Relaxed structures from a DFT study of interstitial H in amorphous Ga-Zn oxide (Ga:Zn = 1:1)

They can include metastable forms and reference structures, such as a clean host or a free molecule. Learned potentials proposed many of the starting structures, and made any amorphous part.

A periodic cell (Ga36HO90Zn36, charge -1), relaxed in r2SCAN:
163
Lattice="12.613 0 0 0 12.613 0 0 0 12.613" pbc="T T T"
O 11.627 10.853 0.034
O 10.288 0.741 0.099
Zn 6.113 6.923 0.345
O 12.565 7.526 0.508
O 2.8 10.478 0.722
O 8.664 10.94 0.659
O 6.57 1.123 0.802
Zn 6.753 3.059 0.856
O 6.985 8.617 0.972
O 0.87 3.129 1.062
Zn 9.059 5.275 1.112
O 3.925 0.215 1.199
Zn 8.941 8.845 1.23
Zn 3.816 2.157 1.272
O 11.115 5.144 1.287
Zn 9.373 1.833 1.407
O 8.495 3.504 1.386
Zn 0.281 1.332 1.455
Ga 3.596 9.049 1.604
Ga 4.399 5.242 1.697
Ga 11.961 11.113 1.834
O 5.192 3.555 1.947
Ga 5.624 0.024 1.983
O 0.731 12.264 2.102
O 5.765 6.372 2.218
Ga 0.454 7.898 2.226
Zn 2.556 11.772 2.245
O 11.229 2.053 2.339
O 2.756 5.26 2.373
O 8.759 6.733 2.381
Ga 8.723 11.512 2.424
Ga 1.837 3.744 2.523
Ga 11.452 3.841 2.545
O 2.275 8.079 2.487
Zn 6.637 9.505 2.835
O 12.362 9.54 2.755
O 6.777 11.462 2.779
O 8.665 0.748 2.914
O 2.745 2.207 2.894
O 10.592 11.711 2.855
O 4.72 9.322 3.022
O 8.745 9.65 3.012
Ga 7.154 6.725 3.376
Zn 10.39 6.396 3.472
O 12.316 6.763 3.504
O 5.281 1 3.591
O 0.379 4.02 3.613
Zn 10.542 0.815 3.708
Zn 5.911 3.696 3.75
O 10.265 4.394 3.901
O 2.987 11.22 4.045
Zn 7.178 0.825 4.155
Ga 3.789 1.801 4.384
Zn 2.466 7.713 4.376
O 7.01 8.248 4.44
O 6.931 5.294 4.521
Ga 12.276 9.991 4.586
Ga 4.271 10.102 4.65
Zn 8.528 4.072 4.659
Ga 0.501 5.55 4.678
Ga 8.915 8.92 4.719
O 7.263 2.673 4.819
O 9.587 7.204 5.032
O 4.478 3.424 5.087
O 0.073 11.699 5.124
O 2.167 6.01 5.182
O 10.568 9.827 5.157
O 0.868 8.812 5.328
Zn 1.943 12.037 5.45
O 10.429 1.64 5.487
O 2.657 1.144 5.582
Zn 10.909 3.521 5.698
O 3.546 8.695 5.726
O 5.619 10.592 5.776
O 7.753 12.545 5.832
Zn 3.301 4.716 6.029
O 12.191 4.877 6.12
Zn 11.955 0.317 6.348
Zn 6.005 2.707 6.356
Zn 6.388 5.703 6.361
Zn 6.587 8.904 6.439
O 8.364 9.661 6.399
O 9.288 4.554 6.518
Ga 9.121 0.859 6.602
Ga 9.288 6.425 6.645
Ga 1.954 9.294 6.691
Ga 6.182 12.056 6.721
Ga 9.976 10.399 6.795
O 5.313 1.071 6.939
O 4.565 5.822 7.206
O 7.611 6.973 7.162
O 2.219 11.002 7.208
O 0.302 1.549 7.311
Zn 2.235 1.782 7.332
O 10.293 12.159 7.286
O 2.487 3.697 7.431
O 6.543 4.115 7.531
Zn 4.025 7.648 7.551
O 10.752 6.746 7.782
Ga 11.966 5.351 7.858
O 8.569 1.822 8.025
Zn 8.4 3.755 8.095
O 2.224 8.223 8.15
O 5.592 8.623 8.149
O 11.04 9.747 8.108
O 5.919 11.843 8.566
O 3.056 0.641 8.741
O 11.24 3.904 8.72
Ga 5.089 4.709 8.715
Ga 4.88 0.88 8.795
O 0.846 5.81 8.825
Zn 12.317 2.196 8.941
Ga 2.017 4.327 9.042
Zn 7.039 7.499 9.021
Ga 10.723 8.181 8.963
Ga 2.311 11.601 8.977
O 4.83 2.857 9.186
Zn 11.385 11.469 9.173
Zn 5.362 10.177 9.356
Ga 1.189 7.524 9.51
Zn 9.054 0.951 9.607
O 8.997 7.881 9.631
O 6.263 5.801 9.735
O 0.624 11.635 9.672
O 11.009 0.955 9.826
O 3.487 5.064 9.885
O 1.215 2.984 10.005
O 8.754 4.12 10.024
O 12.188 8.202 10.088
O 3.533 10.755 10.263
Ga 10.573 4.232 10.414
O 9.995 10.896 10.435
O 6.739 9.315 10.608
Zn 8.674 9.552 10.681
O 5.076 0.824 10.826
Ga 7.245 4.776 10.896
O 2.385 7.552 10.896
O 8.198 0.153 11.039
Ga 4.663 2.687 11
O 10.951 5.869 11.165
Zn 9.334 6.919 11.366
Ga 11.489 1.45 11.545
Ga 2.99 5.924 11.489
Zn 2.717 9.359 11.532
O 11.506 3.256 11.63
O 6.24 3.438 11.626
H 1.087 9.911 11.557
Zn 0.597 11.593 11.62
Ga 6.59 0.248 11.789
Ga 1.35 3.131 11.857
O 1.306 5.113 11.923
Zn 11.77 8.955 11.942
Ga 9.705 11.744 12.039
O 0.583 0.951 12.053
Zn 3.883 11.797 12.057
O 3.253 2.855 12.151
O 7.82 5.969 12.207
O 9.827 8.558 12.203
Ga 6.078 9.567 12.309
O 4.462 5.791 12.548
Ga 12.246 5.777 12.526
O 5.755 11.337 12.48
O 4.481 8.604 12.609

A periodic cell (Ga36HO90Zn36, charge -1), relaxed in HSE06:
163
Lattice="12.613 0 0 0 12.613 0 0 0 12.613" pbc="T T T"
O 4.462 8.62 -0.001
O 11.622 10.846 0.04
O 10.305 0.739 0.098
Zn 6.143 6.904 0.355
O 12.564 7.511 0.52
O 2.79 10.48 0.734
O 8.67 10.947 0.661
O 6.539 1.124 0.795
Zn 6.75 3.056 0.845
O 6.973 8.621 0.962
O 0.888 3.119 1.055
Zn 9.065 5.262 1.117
O 3.93 0.205 1.22
Zn 8.926 8.88 1.207
Zn 3.827 2.151 1.276
O 11.123 5.131 1.288
Zn 0.268 1.331 1.443
Zn 9.383 1.833 1.402
O 8.494 3.493 1.364
Ga 3.585 9.052 1.61
Ga 4.403 5.245 1.688
Ga 11.952 11.109 1.836
O 5.199 3.565 1.947
Ga 5.625 0.037 2
O 0.718 12.263 2.092
O 5.769 6.367 2.221
Ga 0.449 7.899 2.232
O 11.23 2.06 2.342
Zn 2.539 11.772 2.258
O 2.762 5.253 2.353
O 8.753 6.709 2.392
Ga 8.721 11.512 2.425
Ga 1.838 3.747 2.515
O 2.267 8.083 2.492
Ga 11.451 3.842 2.552
Zn 6.63 9.508 2.83
O 12.364 9.542 2.761
O 6.775 11.463 2.765
O 8.662 0.744 2.905
O 2.757 2.223 2.896
O 10.585 11.709 2.855
O 4.71 9.329 3.022
O 8.745 9.652 3.008
Ga 7.154 6.725 3.379
Zn 10.386 6.392 3.484
O 12.314 6.761 3.506
O 5.284 1.006 3.601
O 0.383 4.024 3.602
Zn 10.536 0.818 3.699
Zn 5.898 3.711 3.759
O 10.263 4.387 3.904
O 2.985 11.217 4.053
Zn 7.188 0.845 4.16
Ga 3.788 1.807 4.384
Zn 2.458 7.715 4.384
O 7.013 8.252 4.427
O 6.922 5.305 4.528
Ga 12.281 9.993 4.59
Zn 8.517 4.091 4.673
Ga 0.5 5.546 4.673
Ga 8.917 8.921 4.71
Ga 4.268 10.102 4.651
O 7.256 2.687 4.817
O 9.582 7.209 5.035
O 4.471 3.425 5.091
O 0.077 11.695 5.132
O 2.166 5.999 5.163
O 10.576 9.817 5.157
O 0.869 8.818 5.336
O 10.424 1.633 5.489
Zn 1.949 12.032 5.463
O 2.664 1.141 5.579
Zn 10.904 3.524 5.696
O 3.544 8.701 5.727
O 5.61 10.605 5.773
O 7.742 12.562 5.841
Zn 3.295 4.719 6.044
O 12.195 4.876 6.115
Zn 11.947 0.322 6.344
Zn 5.995 2.712 6.353
Zn 6.394 5.703 6.377
Zn 6.592 8.927 6.432
O 8.369 9.672 6.378
O 9.289 4.559 6.52
Ga 9.122 0.852 6.607
Ga 9.293 6.428 6.645
Ga 1.957 9.292 6.696
Ga 6.173 12.065 6.721
Ga 9.979 10.395 6.785
O 5.316 1.076 6.953
O 4.566 5.82 7.215
O 7.622 6.973 7.16
O 2.215 10.992 7.223
O 0.305 1.532 7.322
Zn 2.232 1.783 7.326
O 10.291 12.15 7.275
O 2.474 3.7 7.439
O 6.543 4.112 7.535
Zn 4.027 7.649 7.553
Ga 11.974 5.351 7.85
O 10.759 6.743 7.773
O 8.584 1.813 8.031
Zn 8.397 3.743 8.094
O 2.22 8.21 8.142
O 5.597 8.625 8.138
O 11.02 9.743 8.11
O 5.913 11.841 8.559
O 3.057 0.633 8.739
O 11.251 3.914 8.72
Ga 5.091 4.71 8.72
Ga 4.876 0.879 8.799
O 0.849 5.806 8.82
Zn 12.318 2.201 8.941
Zn 7.039 7.497 9.013
Ga 10.728 8.172 8.955
Ga 2.308 11.6 8.986
Ga 2.019 4.326 9.051
O 4.82 2.867 9.184
Zn 11.386 11.453 9.179
Zn 5.369 10.177 9.354
Ga 1.19 7.514 9.503
Zn 9.067 0.935 9.613
O 9.007 7.88 9.626
O 6.268 5.799 9.733
O 0.626 11.613 9.682
O 11.018 0.956 9.829
O 3.486 5.065 9.889
O 1.214 2.993 10.017
O 8.762 4.14 10.015
O 12.191 8.197 10.072
O 3.525 10.753 10.269
Ga 10.578 4.239 10.408
O 9.97 10.923 10.431
O 6.738 9.308 10.608
Zn 8.681 9.545 10.675
O 5.098 0.842 10.805
Ga 7.256 4.779 10.889
O 2.383 7.541 10.885
Ga 4.678 2.691 10.994
O 8.198 0.18 11.063
O 10.962 5.865 11.171
Zn 9.35 6.92 11.357
Ga 11.493 1.458 11.54
Ga 2.994 5.924 11.488
Zn 2.717 9.346 11.526
O 11.485 3.255 11.625
O 6.244 3.454 11.618
H 1.073 9.884 11.582
Zn 0.58 11.591 11.627
Ga 6.581 0.246 11.787
Ga 1.378 3.129 11.86
O 1.316 5.11 11.933
Zn 11.782 8.94 11.946
O 0.579 0.954 12.049
Ga 9.7 11.756 12.04
O 3.272 2.846 12.148
Zn 3.876 11.763 12.095
O 7.837 5.966 12.199
O 9.829 8.561 12.194
Ga 6.061 9.558 12.298
O 5.755 11.329 12.45
O 4.463 5.806 12.547
Ga 12.252 5.765 12.531

A periodic cell (Ga36HO90Zn36, charge -1), relaxed in r2SCAN:
163
Lattice="12.613 0 0 0 12.613 0 0 0 12.613" pbc="T T T"
O 4.394 8.799 0.028
O 12.542 10.577 0.014
O 10.26 0.663 0.108
Zn 6.144 6.901 0.346
O 12.573 7.465 0.548
O 8.425 10.967 0.519
O 6.477 1.1 0.745
Zn 6.736 3.028 0.795
H 1.628 10.196 0.804
O 6.923 8.613 0.972
O 0.839 3.191 1.12
Zn 9.064 5.198 1.113
O 3.884 0.157 1.34
Zn 3.84 2.129 1.276
O 11.095 5.117 1.305
Zn 8.899 8.609 1.321
O 2.477 10.334 1.268
O 8.459 3.448 1.396
Zn 0.265 1.367 1.454
Zn 9.397 1.808 1.461
Ga 4.396 5.229 1.706
Ga 3.545 8.889 1.697
Ga 12.11 11.051 1.732
O 5.209 3.548 1.929
Ga 5.607 0.02 2.008
O 5.754 6.38 2.219
O 0.681 12.359 2.232
O 11.211 2.022 2.346
Ga 0.445 7.834 2.272
Ga 8.702 11.446 2.303
O 8.74 6.715 2.351
Ga 11.488 3.805 2.545
O 2.806 5.183 2.482
O 2.276 7.856 2.541
O 10.6 11.619 2.549
Zn 2.506 11.959 2.494
Ga 1.852 3.693 2.592
O 6.751 11.422 2.724
O 12.398 9.504 2.771
O 8.712 0.641 2.907
O 2.77 2.15 2.906
Zn 6.584 9.489 2.862
O 8.729 9.627 2.977
O 4.664 9.312 3.071
Ga 7.142 6.701 3.383
Zn 10.389 6.349 3.454
O 12.305 6.692 3.526
Zn 10.68 0.608 3.649
O 5.313 1.015 3.613
Zn 5.912 3.654 3.745
O 0.379 3.956 3.673
O 10.266 4.37 3.874
Zn 7.222 0.823 4.112
O 2.981 11.277 4.196
Ga 3.806 1.781 4.428
Zn 2.446 7.658 4.443
O 7.019 8.234 4.427
O 6.936 5.269 4.513
Zn 8.541 4.05 4.648
Ga 12.256 10.011 4.572
Ga 0.49 5.501 4.718
Ga 8.935 8.938 4.709
Ga 4.231 10.099 4.708
O 7.285 2.653 4.821
O 9.618 7.22 4.993
O 12.555 11.784 5.013
O 4.491 3.416 5.104
O 10.542 9.897 5.159
O 2.135 5.974 5.253
O 0.813 8.795 5.306
O 10.451 1.583 5.397
Zn 1.814 12.11 5.481
O 2.583 1.203 5.577
Zn 10.928 3.457 5.652
O 3.509 8.69 5.764
O 5.622 10.569 5.78
O 7.755 12.515 5.767
Zn 3.3 4.683 6.062
O 12.157 4.84 6.144
Zn 11.898 0.278 6.418
Zn 6.034 2.708 6.37
Zn 6.391 5.702 6.355
Zn 6.599 8.868 6.39
O 8.365 9.635 6.395
Ga 9.104 0.877 6.501
O 9.323 4.535 6.482
Ga 9.344 6.402 6.595
Ga 1.883 9.253 6.688
Ga 6.205 12.059 6.679
Ga 9.941 10.43 6.824
O 5.295 1.064 6.885
O 7.678 6.917 7.135
O 1.955 10.992 7.121
O 4.559 5.837 7.197
O 10.21 12.188 7.297
O 0.28 1.492 7.362
Zn 2.206 1.789 7.362
O 2.389 3.714 7.443
O 6.548 4.128 7.534
Zn 4.022 7.682 7.583
O 10.767 6.747 7.781
O 8.551 1.853 7.922
Ga 11.954 5.319 7.88
Zn 8.412 3.783 8.062
O 2.155 8.116 8.09
O 5.687 8.537 8.092
O 10.97 9.776 8.17
O 6.031 11.882 8.524
O 3.058 0.552 8.657
Ga 4.871 0.865 8.741
O 11.209 3.878 8.738
Ga 5.075 4.752 8.701
O 0.789 5.798 8.899
Ga 2.34 11.488 8.873
Zn 12.306 2.19 8.973
Zn 7.121 7.453 8.974
Ga 10.71 8.169 8.973
O 4.711 2.933 9.112
Ga 1.999 4.341 9.077
Zn 5.525 10.156 9.219
Zn 11.472 11.344 9.386
Zn 9.085 0.928 9.454
Ga 1.16 7.529 9.518
O 3.604 10.297 9.575
O 6.238 5.839 9.737
O 9.007 7.869 9.691
O 0.718 11.465 9.748
O 11.005 0.889 9.835
O 3.451 5.132 9.91
O 1.187 3 10.033
O 8.72 4.169 9.987
O 12.175 8.241 10.104
Ga 10.528 4.236 10.418
O 10.01 10.889 10.599
O 5.065 0.935 10.676
O 6.765 9.361 10.657
Zn 8.703 9.501 10.826
O 8.052 0.293 10.912
Ga 4.606 2.748 10.931
Ga 7.222 4.797 10.874
O 2.313 7.636 10.95
O 10.968 5.865 11.166
Zn 3.165 9.377 11.174
Zn 9.365 6.902 11.411
Ga 2.929 5.974 11.511
Ga 11.424 1.436 11.552
O 6.171 3.5 11.604
Zn 1.208 11.855 11.591
Ga 6.421 0.26 11.706
O 11.322 3.232 11.682
Ga 1.353 3.07 11.895
O 1.298 5.091 11.938
Ga 9.324 11.941 11.919
Zn 11.794 8.911 11.979
O 0.562 1.146 12.055
O 3.255 2.848 12.171
O 7.827 5.952 12.218
Zn 3.535 11.815 12.211
O 9.854 8.535 12.308
Ga 6.091 9.673 12.343
O 5.511 11.385 12.339
Ga 12.243 5.734 12.548
O 4.399 5.915 12.595

A periodic cell (Ga36HO90Zn36, charge -1), relaxed in HSE06:
163
Lattice="12.613 0 0 0 12.613 0 0 0 12.613" pbc="T T T"
O 4.371 8.82 0.037
O 12.525 10.566 0.034
O 10.269 0.66 0.101
Zn 6.166 6.889 0.351
O 8.445 10.966 0.524
O 12.573 7.452 0.561
O 6.454 1.107 0.744
Zn 6.732 3.031 0.791
H 1.61 10.199 0.811
O 6.906 8.621 0.965
O 0.852 3.185 1.112
Zn 9.068 5.193 1.114
Zn 3.849 2.129 1.284
O 11.101 5.111 1.305
Zn 8.88 8.62 1.311
O 2.445 10.324 1.293
O 3.886 0.155 1.355
Zn 0.253 1.369 1.445
Zn 9.399 1.811 1.445
O 8.458 3.445 1.376
Ga 4.399 5.235 1.693
Ga 3.531 8.897 1.706
Ga 12.11 11.049 1.752
O 5.212 3.561 1.928
Ga 5.606 0.025 2.015
O 5.766 6.37 2.216
O 0.673 12.365 2.231
O 11.206 2.034 2.341
O 8.738 6.712 2.349
Ga 0.446 7.835 2.279
Ga 8.703 11.445 2.303
Ga 11.484 3.81 2.549
O 2.808 5.182 2.453
O 2.272 7.854 2.548
Zn 2.495 11.951 2.494
Ga 1.851 3.702 2.58
O 10.598 11.621 2.561
O 6.751 11.425 2.713
O 12.401 9.502 2.784
O 8.704 0.642 2.892
O 2.776 2.172 2.909
Zn 6.578 9.496 2.858
O 8.732 9.631 2.976
O 4.657 9.308 3.075
Ga 7.145 6.705 3.381
Zn 10.386 6.347 3.461
O 12.303 6.694 3.53
Zn 10.654 0.628 3.634
O 5.313 1.02 3.614
Zn 5.9 3.67 3.749
O 0.379 3.965 3.659
O 10.261 4.367 3.875
Zn 7.227 0.837 4.112
O 2.994 11.276 4.196
Ga 3.804 1.788 4.423
O 7.022 8.238 4.414
O 6.931 5.282 4.514
Zn 2.446 7.654 4.453
Ga 12.269 9.999 4.585
Zn 8.53 4.066 4.659
Ga 0.487 5.5 4.712
Ga 8.938 8.936 4.7
Ga 4.232 10.096 4.708
O 7.276 2.665 4.811
O 9.607 7.217 4.992
O 12.581 11.757 5.039
O 4.485 3.416 5.105
O 2.138 5.956 5.231
O 10.558 9.869 5.162
O 0.824 8.788 5.322
O 10.444 1.58 5.397
Zn 1.839 12.096 5.495
O 2.599 1.194 5.577
Zn 10.923 3.463 5.649
O 3.514 8.691 5.765
O 5.617 10.582 5.777
O 7.743 12.535 5.776
Zn 3.294 4.682 6.077
O 12.16 4.842 6.14
Zn 11.897 0.284 6.401
Zn 6.024 2.709 6.36
Zn 6.398 5.699 6.366
Zn 6.606 8.894 6.384
O 8.373 9.646 6.373
Ga 9.109 0.866 6.508
O 9.323 4.539 6.482
Ga 9.348 6.404 6.594
Ga 1.896 9.248 6.697
Ga 6.197 12.067 6.682
Ga 9.953 10.419 6.813
O 5.3 1.068 6.903
O 7.686 6.915 7.133
O 1.978 10.979 7.135
O 4.563 5.832 7.204
O 10.216 12.175 7.274
O 0.28 1.485 7.362
Zn 2.204 1.787 7.356
O 2.39 3.712 7.457
O 6.545 4.121 7.534
Zn 4.029 7.678 7.585
O 10.769 6.747 7.776
O 8.573 1.844 7.928
Ga 11.958 5.322 7.873
Zn 8.407 3.771 8.059
O 2.16 8.11 8.093
O 5.695 8.539 8.081
O 10.958 9.77 8.171
O 6.024 11.877 8.52
O 3.06 0.546 8.663
Ga 4.867 0.857 8.745
O 11.218 3.889 8.739
Ga 5.076 4.75 8.704
O 0.793 5.797 8.888
Ga 2.343 11.484 8.885
Zn 12.305 2.191 8.967
Zn 7.121 7.448 8.964
Ga 10.712 8.164 8.969
O 4.71 2.942 9.119
Ga 1.999 4.341 9.086
Zn 5.52 10.152 9.219
Zn 11.471 11.33 9.389
Zn 9.087 0.924 9.467
Ga 1.158 7.521 9.513
O 3.603 10.295 9.587
O 6.244 5.831 9.731
O 9.012 7.872 9.685
O 0.718 11.452 9.747
O 11.008 0.894 9.836
O 3.447 5.137 9.913
O 1.18 3.009 10.041
O 8.726 4.181 9.978
O 12.175 8.234 10.096
Ga 10.53 4.241 10.412
O 9.987 10.904 10.586
O 5.084 0.944 10.67
O 6.757 9.361 10.663
Zn 8.699 9.499 10.825
O 8.055 0.306 10.932
Ga 4.619 2.749 10.93
Ga 7.231 4.798 10.868
O 2.3 7.627 10.948
O 10.973 5.858 11.175
Zn 3.138 9.372 11.179
Zn 9.376 6.904 11.398
Ga 11.424 1.442 11.547
Ga 2.928 5.974 11.511
O 6.177 3.509 11.599
Zn 1.187 11.841 11.598
Ga 6.423 0.263 11.712
O 11.291 3.228 11.678
Ga 1.371 3.061 11.896
O 1.303 5.087 11.944
Ga 9.328 11.943 11.922
Zn 11.794 8.893 11.991
O 0.557 1.151 12.051
O 3.268 2.834 12.166
O 7.838 5.95 12.208
Zn 3.546 11.839 12.211
O 9.848 8.533 12.304
Ga 6.064 9.67 12.336
O 5.52 11.389 12.335
Ga 12.248 5.726 12.552
O 4.399 5.93 12.591
